Relaxed structures from a DFT study of interstitial W in Al5W (P6322)

They can include metastable forms and reference structures, such as a clean host or a free molecule. Learned potentials proposed many of the starting structures, and made any amorphous part.

A periodic cell (Al180W37), relaxed in r2SCAN:
217
Lattice="7.3038 -12.6506 0 -7.3038 -12.6506 0 0 0 -17.6674" pbc="T T T"
Al -1.643 -19.725 -17.655
Al 3.241 -19.641 -17.665
Al -4.077 -15.408 -17.662
Al -6.465 -14.069 -17.659
Al -4.056 -12.652 -17.652
Al -1.642 -11.19 -17.655
Al -4.047 -9.845 -17.656
Al 0.806 -9.763 -17.665
Al 3.217 -8.431 -17.658
Al 3.181 -5.692 -17.659
Al -1.567 -2.789 -17.657
Al 0.821 -21.118 -17.633
Al -1.908 -16.99 -17.601
Al 3.221 -16.795 -17.619
Al -1.57 -14.067 -17.612
Al 5.782 -12.583 -17.636
Al 0.782 -12.396 -17.609
Al -6.431 -11.243 -17.643
Al 3.291 -11.153 -17.649
Al 1.329 -14.851 -17.327
Al 0.028 -16.77 -15.609
W 0.002 -22.492 -15.453
Al -0.004 -19.648 -15.474
W 2.418 -18.257 -15.472
Al -4.865 -16.866 -15.451
Al 2.456 -12.661 -15.455
Al -2.448 -7.014 -15.458
W -0.002 -5.618 -15.458
Al 2.436 -21.073 -15.449
W -2.456 -18.296 -15.438
Al -2.436 -15.436 -15.438
W -4.865 -14.048 -15.444
W -0.017 -13.962 -15.373
W 4.924 -14.042 -15.433
Al -7.273 -12.648 -15.419
Al -2.439 -12.618 -15.434
Al -4.859 -11.232 -15.44
Al -0.032 -11.189 -15.417
Al 4.881 -11.234 -15.447
W -2.441 -9.812 -15.441
W 2.421 -9.836 -15.449
Al -0.017 -8.409 -15.438
Al 4.858 -8.45 -15.449
Al 2.424 -7.044 -15.449
Al -2.394 -4.22 -15.442
Al 0.024 -2.804 -15.448
Al 2.577 -15.48 -15.311
Al -0.794 -21.072 -13.261
Al 1.606 -19.651 -13.261
Al -0.804 -18.267 -13.287
Al 1.627 -16.86 -13.252
Al -0.821 -15.451 -13.252
Al -0.821 -23.874 -13.242
Al 1.61 -22.499 -13.245
Al 4.038 -18.276 -13.248
Al -3.222 -16.864 -13.249
Al -5.677 -15.442 -13.24
Al 4.103 -15.431 -13.188
Al -3.244 -14.067 -13.241
Al 1.615 -14.065 -13.216
Al -5.648 -12.647 -13.232
Al -0.806 -12.629 -13.213
Al 4.084 -12.645 -13.239
Al -3.261 -11.215 -13.231
Al 1.604 -11.241 -13.25
Al 4.04 -9.86 -13.243
Al -0.834 -9.835 -13.225
Al -3.232 -8.421 -13.243
Al 1.638 -8.441 -13.242
Al -0.829 -7.001 -13.245
Al 4.048 -7.017 -13.247
Al 1.617 -5.641 -13.25
Al -0.777 -4.216 -13.242
Al -0.801 -1.415 -13.234
Al -0.006 -22.493 -11.051
W -0.004 -19.682 -11.058
Al -2.432 -18.279 -11.061
Al 2.432 -18.275 -11.052
Al -0.003 -16.872 -11.061
Al 2.431 -21.084 -11.047
W -2.438 -15.465 -11.036
W 2.436 -15.465 -11.03
Al -4.867 -14.062 -11.033
Al -0.008 -14.062 -11.03
Al 4.875 -14.047 -11.026
Al -7.301 -12.652 -11.035
Al -2.442 -12.653 -11.028
Al 2.433 -12.652 -11.038
W 4.868 -11.251 -11.037
W -4.873 -11.247 -11.034
W -0.004 -11.247 -11.033
Al -2.445 -9.84 -11.032
Al 2.43 -9.846 -11.042
Al -0.003 -8.436 -11.039
Al 4.866 -8.443 -11.05
W -2.437 -7.029 -11.043
W 2.428 -7.035 -11.048
Al -0.001 -5.624 -11.047
Al -2.43 -4.228 -11.025
Al 2.433 -4.218 -11.043
W -0.001 -2.813 -11.042
Al 0.797 -21.111 -8.857
Al -1.618 -19.679 -8.863
Al 0.821 -18.312 -8.861
Al -1.654 -16.884 -8.86
Al 3.227 -5.651 -8.865
Al 3.223 -16.874 -8.845
Al -4.042 -15.465 -8.824
Al 0.82 -15.451 -8.841
Al -1.619 -14.088 -8.826
Al 3.259 -14.074 -8.839
Al -4.08 -12.662 -8.826
Al 0.786 -12.662 -8.831
Al 5.665 -12.657 -8.829
Al -6.483 -11.242 -8.84
Al -1.62 -11.237 -8.832
Al 3.249 -11.232 -8.839
Al -4.057 -9.867 -8.828
Al 0.815 -9.866 -8.837
Al 5.688 -9.872 -8.847
Al -1.649 -8.447 -8.841
Al 3.22 -8.437 -8.841
Al -4.051 -7.032 -8.845
Al 0.801 -7.022 -8.849
Al -1.625 -5.651 -8.835
Al 0.784 -4.226 -8.843
Al -1.61 -2.798 -8.835
Al 0.828 -1.437 -8.835
Al 0.023 -19.753 -6.681
W -2.513 -18.305 -6.71
W 2.457 -18.297 -6.672
Al -0.005 -16.899 -6.679
Al 2.44 -15.456 -6.653
Al 4.853 -8.465 -6.658
W -0.004 -22.536 -6.645
Al -2.407 -15.488 -6.611
W -4.858 -14.077 -6.618
W 0.003 -14.07 -6.623
W 4.868 -14.068 -6.624
Al -2.44 -12.67 -6.633
Al 2.426 -12.653 -6.637
Al -4.869 -11.258 -6.623
Al -0.008 -11.253 -6.63
Al 4.861 -11.268 -6.636
W -2.438 -9.853 -6.63
W 2.414 -9.855 -6.636
Al -4.876 -8.444 -6.611
Al -0.019 -8.447 -6.64
Al -2.439 -7.048 -6.64
Al 2.39 -7.042 -6.65
W -0.013 -5.639 -6.641
Al -2.432 -4.221 -6.646
Al 2.418 -4.235 -6.637
Al 0.006 -2.83 -6.631
Al 0.012 -0.021 -6.64
Al -1.022 -18.509 -4.688
Al 1.734 -16.848 -4.528
Al 3.946 -7.088 -4.474
Al -3.223 -5.654 -4.465
Al 1.599 -22.493 -4.413
Al -0.805 -21.203 -4.441
Al 1.5 -19.535 -4.399
Al -3.202 -16.883 -4.433
Al -5.676 -15.457 -4.418
Al 4.052 -15.444 -4.407
Al -3.213 -14.103 -4.406
Al 1.633 -14.078 -4.426
Al -5.64 -12.661 -4.422
Al 4.073 -12.673 -4.422
Al -0.813 -12.643 -4.449
Al 6.472 -11.29 -4.439
Al -3.263 -11.231 -4.419
Al 1.59 -11.233 -4.427
Al -0.849 -9.851 -4.428
Al 4.022 -9.905 -4.439
Al 1.602 -8.458 -4.426
Al -3.265 -8.427 -4.427
Al -0.835 -7.013 -4.429
Al 1.595 -5.645 -4.428
Al -0.795 -4.224 -4.426
Al -0.796 -1.442 -4.435
Al -0.735 -15.491 -4.335
W 0.071 -17.535 -2.804
Al 0.001 -22.609 -2.213
W -0.055 -19.942 -2.18
Al -2.46 -18.34 -2.245
Al 2.541 -18.215 -2.206
Al -4.851 -16.879 -2.216
Al 4.879 -16.842 -2.197
W -2.414 -15.454 -2.158
Al -4.853 -14.06 -2.21
Al 4.928 -14.061 -2.24
Al 0.047 -13.802 -2.248
Al -7.274 -12.681 -2.22
Al -2.446 -12.637 -2.198
Al 2.456 -12.61 -2.207
W -4.859 -11.267 -2.204
W 4.861 -11.286 -2.199
W -0.015 -11.182 -2.208
Al -2.452 -9.825 -2.212
Al 2.413 -9.832 -2.21
Al -4.877 -8.457 -2.211
Al 4.823 -8.5 -2.245
Al -0.028 -8.409 -2.224
W -2.462 -7.009 -2.217
W 2.424 -7.039 -2.219
Al -0.005 -5.618 -2.218
W 0.014 -2.821 -2.21
W 2.425 -15.385 -2.132
Al -0.068 -15.95 -1.105
Al 0.797 -18.28 -0.095
Al 3.548 -13.897 -0.059
Al -1.57 -22.471 -0.025
Al -1.668 -8.412 0.002
Al 0.792 -7.001 -0.001
Al -1.625 -5.626 -0.001
Al 0.797 -4.22 -0.002

A periodic cell (Al180W37), relaxed in r2SCAN:
217
Lattice="7.3038 -12.6506 0 -7.3038 -12.6506 0 0 0 -17.6674" pbc="T T T"
Al -1.654 -16.877 -17.665
Al 3.221 -16.872 -17.665
Al 0.816 -15.444 -17.665
Al -1.622 -14.078 -17.655
Al 0.784 -12.652 -17.664
Al 3.255 -11.229 -17.664
W 0.002 -22.503 -15.471
Al 0.007 -19.709 -15.48
W -2.437 -18.288 -15.468
W 2.429 -18.279 -15.462
Al -4.857 -16.884 -15.465
Al -0.003 -16.877 -15.48
Al -2.432 -15.468 -15.456
Al 2.439 -15.454 -15.483
W -4.863 -14.062 -15.465
W 0.005 -14.059 -15.455
W 4.882 -14.061 -15.486
Al -2.437 -12.65 -15.461
Al 2.434 -12.654 -15.46
Al -7.288 -12.641 -15.5
Al 4.871 -11.257 -15.463
Al -4.863 -11.245 -15.463
Al 0 -11.243 -15.476
W -2.441 -9.841 -15.469
W 2.432 -9.842 -15.468
Al 4.865 -8.451 -15.468
Al -4.874 -8.443 -15.464
Al 0.002 -8.428 -15.472
Al -2.438 -7.028 -15.469
Al 2.429 -7.037 -15.462
W 0.009 -5.626 -15.472
Al -2.424 -4.223 -15.471
Al 0.019 -2.838 -15.491
Al -0.711 -1.439 -13.359
Al -0.793 -21.133 -13.266
Al 1.618 -19.665 -13.255
Al -0.847 -18.385 -13.327
Al 4.051 -18.278 -13.256
Al 1.674 -16.856 -13.303
Al -5.647 -15.463 -13.269
Al 4.06 -15.459 -13.303
Al -0.805 -15.419 -13.257
Al 1.622 -14.066 -13.251
Al -5.622 -12.653 -13.268
Al 4.067 -12.675 -13.261
Al -0.788 -12.641 -13.267
Al 6.476 -11.261 -13.262
Al 1.611 -11.231 -13.273
Al -5.693 -9.865 -13.253
Al 4.041 -9.893 -13.253
Al -0.838 -9.823 -13.292
Al -3.241 -8.417 -13.271
Al -0.83 -6.995 -13.274
Al 4.027 -7.045 -13.264
Al 1.618 -5.651 -13.252
Al -0.784 -4.222 -13.264
Al -3.193 -16.877 -13.249
Al -3.228 -14.079 -13.25
Al -3.235 -11.22 -13.248
Al 1.633 -8.459 -13.247
Al -0.039 -17.037 -11.29
Al 5.105 -14.098 -11.274
Al -0.003 -22.523 -11.051
Al 2.422 -21.071 -11.054
W -0.019 -19.74 -11.076
Al -2.45 -18.334 -11.058
Al -4.829 -16.883 -11.052
W 2.46 -15.474 -11.101
Al -4.821 -14.068 -11.055
Al -7.228 -12.654 -11.071
W -0.056 -11.144 -11.139
Al -2.456 -9.793 -11.065
Al 4.854 -8.481 -11.063
Al -0.032 -8.393 -11.081
W -2.451 -7.01 -11.055
Al -0.002 -5.611 -11.055
W 0.082 -2.831 -11.079
Al 2.443 -18.245 -11.024
Al 4.854 -16.858 -11.017
W -2.363 -15.462 -11.007
Al 0.062 -14 -10.976
Al 2.387 -12.665 -11.006
Al -2.405 -12.646 -11.046
W 4.86 -11.304 -11.015
W -4.849 -11.247 -11.047
Al 2.424 -9.876 -11.038
W 2.431 -7.051 -11.038
Al 3.894 -13.925 -9.253
Al 0.447 -15.889 -9.183
Al 0.525 -12.207 -8.927
Al -1.747 -11.117 -8.853
Al 0.777 -21.118 -8.847
Al -1.633 -19.71 -8.84
Al 3.251 -19.615 -8.839
Al 0.802 -18.416 -8.848
Al -1.785 -16.988 -8.827
Al 3.118 -16.656 -8.778
Al -4.044 -15.441 -8.834
Al -6.436 -14.08 -8.843
Al -1.591 -14.076 -8.781
Al -4.069 -12.652 -8.833
Al 5.875 -12.52 -8.784
Al 3.214 -11.321 -8.77
Al -6.419 -11.216 -8.834
Al -4.079 -9.805 -8.836
Al 5.67 -9.846 -8.848
Al 0.797 -9.689 -8.848
Al 3.226 -8.454 -8.829
Al -1.672 -8.392 -8.84
Al 0.794 -6.975 -8.839
Al 3.22 -5.69 -8.822
Al -1.64 -5.625 -8.847
Al 0.837 -4.23 -8.847
Al -1.466 -2.86 -8.843
W 1.758 -14.111 -8.29
Al -0.021 -16.888 -6.652
W 4.849 -14.066 -6.682
W -0.021 -22.514 -6.638
Al 2.413 -21.074 -6.625
Al -0.022 -19.702 -6.62
W -2.461 -18.303 -6.607
W 2.414 -18.299 -6.611
Al -2.436 -15.486 -6.617
W -4.861 -14.057 -6.623
Al -7.271 -12.669 -6.576
Al -2.448 -12.614 -6.621
Al -4.869 -11.237 -6.619
Al -0.073 -11.153 -6.604
Al 4.869 -11.239 -6.609
W -2.472 -9.797 -6.61
W 2.408 -9.806 -6.614
Al -0.031 -8.383 -6.602
Al 4.845 -8.446 -6.613
Al -2.462 -7.008 -6.623
Al 2.416 -7.032 -6.619
W -0.015 -5.605 -6.632
Al -2.428 -4.222 -6.627
Al 2.436 -4.219 -6.615
Al 0.011 -2.803 -6.623
Al 2.472 -15.601 -6.462
W -0.037 -14.042 -6.536
Al 2.441 -12.514 -6.474
Al 1.6 -22.509 -4.419
Al -0.807 -21.096 -4.415
Al 1.594 -19.671 -4.407
Al -0.832 -18.304 -4.412
Al 4.026 -18.283 -4.406
Al -3.237 -16.878 -4.405
Al 1.602 -16.904 -4.368
Al -0.843 -15.474 -4.385
Al -5.685 -15.441 -4.414
Al 4.062 -15.439 -4.379
Al -3.229 -14.075 -4.426
Al 1.583 -14.084 -4.356
Al 6.471 -14.08 -4.426
Al -5.644 -12.659 -4.405
Al 4.099 -12.666 -4.397
Al -0.811 -12.625 -4.387
Al -3.27 -11.211 -4.404
Al 1.568 -11.188 -4.385
Al 6.48 -11.227 -4.407
Al 4.029 -9.86 -4.406
Al -0.858 -9.817 -4.394
Al -3.252 -8.415 -4.411
Al 1.625 -8.418 -4.406
Al -0.843 -6.994 -4.409
Al 4.031 -7.02 -4.411
Al 1.603 -5.636 -4.415
Al -0.796 -4.215 -4.415
Al -0.01 -22.494 -2.212
Al 2.422 -21.089 -2.206
W -0.012 -19.688 -2.205
Al -2.443 -18.281 -2.204
Al 2.428 -18.283 -2.195
Al -0.018 -16.877 -2.189
Al 4.861 -16.877 -2.196
W -2.448 -15.468 -2.196
W 2.422 -15.465 -2.189
Al -4.868 -14.062 -2.209
Al -0.022 -14.061 -2.187
Al 4.865 -14.06 -2.204
Al -2.45 -12.652 -2.201
Al 2.426 -12.645 -2.181
W 4.858 -11.251 -2.209
W -4.88 -11.246 -2.208
W -0.009 -11.239 -2.207
Al -2.451 -9.835 -2.201
Al 2.428 -9.832 -2.199
Al -0.011 -8.427 -2.2
Al 4.863 -8.438 -2.205
W -2.446 -7.027 -2.207
W 2.427 -7.029 -2.208
Al -0.008 -5.622 -2.211
Al 2.429 -4.219 -2.206
W -0.006 -2.812 -2.219
Al -0.003 -0.007 -2.21
Al 0.787 -21.096 -0.01
Al -1.617 -19.67 -0.002
Al 0.818 -18.301 0
Al -4.05 -15.449 0.002
Al 3.256 -14.077 -0.003
Al -4.084 -12.656 -0.001
Al 5.66 -12.652 -0.009
Al -6.482 -11.227 -0.013
Al -1.619 -11.229 -0.003
Al -4.053 -9.859 -0.002
Al 0.816 -9.858 -0.003
Al 5.686 -9.862 -0.004
Al -1.649 -8.435 -0.003
Al 3.222 -8.436 0
Al -4.052 -7.018 0.002
Al 0.82 -7.012 -0.004
Al -1.615 -5.647 -0.004
Al 3.252 -5.647 -0.003
Al 0.793 -4.226 -0.013
Al -1.61 -2.8 -0.009
Al 0.822 -1.431 -0.012

A periodic cell (Al180W37), relaxed in r2SCAN:
217
Lattice="7.3038 -12.6506 0 -7.3038 -12.6506 0 0 0 -17.6674" pbc="T T T"
Al -1.609 -22.462 -17.656
Al 0.79 -21.07 -17.66
Al 3.265 -16.895 -17.665
Al 5.654 -12.633 -17.653
Al -4.049 -9.828 -17.659
Al -1.643 -8.449 -17.656
Al 3.223 -8.415 -17.662
Al -4.039 -7.017 -17.653
Al 0.83 -7.026 -17.654
Al 0.74 -4.246 -17.654
Al 0.84 -18.338 -17.632
Al 0.963 -15.601 -17.566
Al 3.291 -14.108 -17.633
Al -4.214 -12.552 -17.644
Al -1.62 -11.239 -17.634
Al 3.281 -11.174 -17.611
Al -1.61 -5.67 -17.643
Al -1.615 -2.8 -17.645
Al 0.758 -1.416 -17.649
Al -2.09 -13.951 -17.296
W -0.002 -22.478 -15.453
Al -2.438 -21.071 -15.456
W -2.441 -18.269 -15.468
W -4.847 -14.054 -15.483
W -0.033 -14.072 -15.487
Al 2.418 -12.652 -15.477
Al 0.013 -11.261 -15.477
Al -0.002 -8.443 -15.458
Al 2.43 -7.023 -15.46
Al 2.407 -4.244 -15.458
Al 2.434 -21.068 -15.44
Al -0.004 -19.684 -15.446
W 2.461 -18.28 -15.438
Al -0.004 -16.892 -15.423
Al -2.483 -15.55 -15.374
Al 2.47 -15.47 -15.43
W 4.878 -14.048 -15.444
Al -7.299 -12.643 -15.446
Al -4.893 -11.201 -15.438
Al 4.876 -11.237 -15.445
W -2.442 -9.805 -15.433
W 2.433 -9.832 -15.447
Al -2.433 -7.03 -15.45
W -0.008 -5.631 -15.442
Al -2.423 -4.222 -15.436
Al 0.002 -2.809 -15.447
Al -2.477 -12.517 -15.298
Al -5.69 -15.44 -13.254
Al 1.607 -14.08 -13.268
Al 4.074 -12.647 -13.255
Al 1.616 -11.22 -13.255
Al -0.817 -9.86 -13.251
Al 1.638 -8.423 -13.255
Al 4.041 -7.013 -13.253
Al -0.82 -23.875 -13.244
Al 1.6 -22.494 -13.234
Al -0.799 -21.084 -13.243
Al 1.606 -19.662 -13.245
Al -0.835 -18.298 -13.242
Al -3.242 -16.895 -13.216
Al 1.648 -16.87 -13.248
Al -0.826 -15.442 -13.242
Al 4.057 -15.439 -13.242
Al -3.263 -14.084 -13.232
Al -0.771 -12.657 -13.24
Al -5.653 -12.65 -13.249
Al -3.274 -11.174 -13.196
Al 4.046 -9.853 -13.249
Al -3.23 -8.414 -13.237
Al -0.826 -7.016 -13.247
Al -3.253 -5.636 -13.241
Al 1.606 -5.643 -13.243
Al -0.782 -4.214 -13.246
Al -0.82 -1.42 -13.244
Al 2.421 -18.285 -11.05
W 2.431 -15.465 -11.058
Al 2.43 -12.652 -11.064
Al 2.428 -9.828 -11.056
Al -2.421 -4.213 -11.057
Al -0.003 -22.489 -11.038
W -0.003 -19.679 -11.039
Al -2.435 -18.275 -11.036
Al -0.004 -16.873 -11.041
W -2.434 -15.458 -11.03
Al -4.875 -14.062 -11.042
Al -0.002 -14.062 -11.043
Al 4.87 -14.053 -11.04
Al -2.433 -12.653 -11.031
Al 7.301 -12.649 -11.04
W -4.874 -11.246 -11.033
W -0.003 -11.248 -11.047
W 4.869 -11.246 -11.048
Al -2.431 -9.828 -11.027
Al -4.872 -8.437 -11.035
Al -0.004 -8.431 -11.049
Al 4.866 -8.43 -11.044
W -2.436 -7.027 -11.038
W 2.433 -7.025 -11.044
Al 0.001 -5.623 -11.041
Al 2.427 -4.211 -11.028
W 0 -2.81 -11.04
Al 3.248 -16.928 -8.901
Al 0.807 -15.443 -8.851
Al 3.252 -14.089 -8.86
Al 0.769 -12.657 -8.855
Al 3.269 -11.181 -8.885
Al 0.811 -23.875 -8.835
Al -1.606 -22.498 -8.843
Al 0.792 -21.079 -8.83
Al -1.61 -19.66 -8.836
Al 0.816 -18.286 -8.827
Al -1.647 -16.869 -8.828
Al -4.04 -15.445 -8.823
Al 5.682 -15.444 -8.827
Al -1.6 -14.086 -8.822
Al -4.1 -12.657 -8.847
Al 5.643 -12.656 -8.828
Al -1.616 -11.221 -8.839
Al -4.05 -9.864 -8.828
Al 0.826 -9.852 -8.849
Al -1.643 -8.438 -8.828
Al 3.23 -8.419 -8.841
Al -4.05 -7.028 -8.835
Al 0.825 -7.016 -8.841
Al -1.607 -5.655 -8.842
Al 3.253 -5.636 -8.836
Al 0.784 -4.217 -8.835
Al 0.812 -1.429 -8.835
Al 2.47 -15.626 -6.791
Al 2.462 -12.533 -6.782
Al -2.482 -12.66 -6.686
W 0.001 -22.481 -6.629
Al -2.429 -21.072 -6.632
Al -0.002 -19.666 -6.623
W -2.436 -18.274 -6.634
W 2.437 -18.3 -6.631
Al -0.019 -16.84 -6.592
Al -2.416 -15.459 -6.605
W -4.888 -14.057 -6.634
W 4.816 -14.068 -6.587
W 0.036 -14.041 -6.584
Al 7.289 -12.651 -6.638
Al -4.887 -11.245 -6.631
Al 0.004 -11.229 -6.649
Al 4.886 -11.21 -6.635
W -2.436 -9.856 -6.612
W 2.441 -9.823 -6.638
Al -4.87 -8.436 -6.622
Al 0.004 -8.437 -6.633
Al -2.436 -7.049 -6.626
Al 2.433 -7.037 -6.637
W -0.007 -5.641 -6.644
Al -2.412 -4.261 -6.638
Al 2.421 -4.221 -6.636
Al -0.007 -2.82 -6.625
Al 2.237 -14.154 -4.877
Al -3.245 -16.91 -4.463
Al -0.979 -12.515 -4.531
Al -0.776 -23.833 -4.417
Al 1.608 -22.482 -4.417
Al -0.796 -21.066 -4.415
Al 1.607 -19.642 -4.412
Al -0.835 -18.265 -4.412
Al 1.693 -16.822 -4.45
Al 4.257 -15.557 -4.363
Al -5.654 -15.46 -4.402
Al -3.314 -14.075 -4.439
Al -5.678 -12.639 -4.431
Al 4.221 -12.561 -4.413
Al 1.627 -11.285 -4.441
Al -3.309 -11.213 -4.407
Al -0.818 -9.827 -4.405
Al 4.048 -9.832 -4.414
Al 1.64 -8.461 -4.422
Al -3.229 -8.442 -4.407
Al -0.825 -7.032 -4.422
Al 4.04 -7.023 -4.43
Al -3.242 -5.668 -4.418
Al 1.6 -5.695 -4.448
Al -0.73 -4.261 -4.421
Al -0.764 -1.423 -4.435
Al -0.795 -15.352 -4.287
Al 0.805 -13.542 -3.117
W -2.724 -15.561 -2.257
W 2.503 -15.418 -2.25
Al -0.005 -25.28 -2.209
Al 0.01 -22.453 -2.206
Al -2.434 -21.06 -2.197
Al 2.434 -21.072 -2.204
W -0.004 -19.657 -2.206
Al -2.474 -18.286 -2.222
Al 2.459 -18.271 -2.209
Al 0.101 -16.934 -2.218
Al 4.931 -14.072 -2.2
Al -4.948 -14.038 -2.199
Al -2.485 -12.664 -2.159
W 0 -11.26 -2.226
W -4.891 -11.233 -2.212
W 4.929 -11.193 -2.194
Al -2.442 -9.861 -2.194
Al 2.438 -9.819 -2.208
Al -0.003 -8.448 -2.192
W 2.418 -7.051 -2.215
W -2.434 -7.04 -2.2
Al -0.024 -5.667 -2.205
Al -2.409 -4.253 -2.17
Al 2.312 -4.301 -2.241
W -0.029 -2.815 -2.208
Al 2.733 -12.546 -2.074
W -0.627 -14.521 -1.499
Al 0.789 -12.751 -0.086
Al 0.772 -23.839 -0.005
Al -1.614 -19.611 0.002
Al -4.041 -18.262 -0.023
Al -1.621 -16.735 -0.017
Al -4.22 -15.507 -0.028
Al 0.828 -9.894 0.001
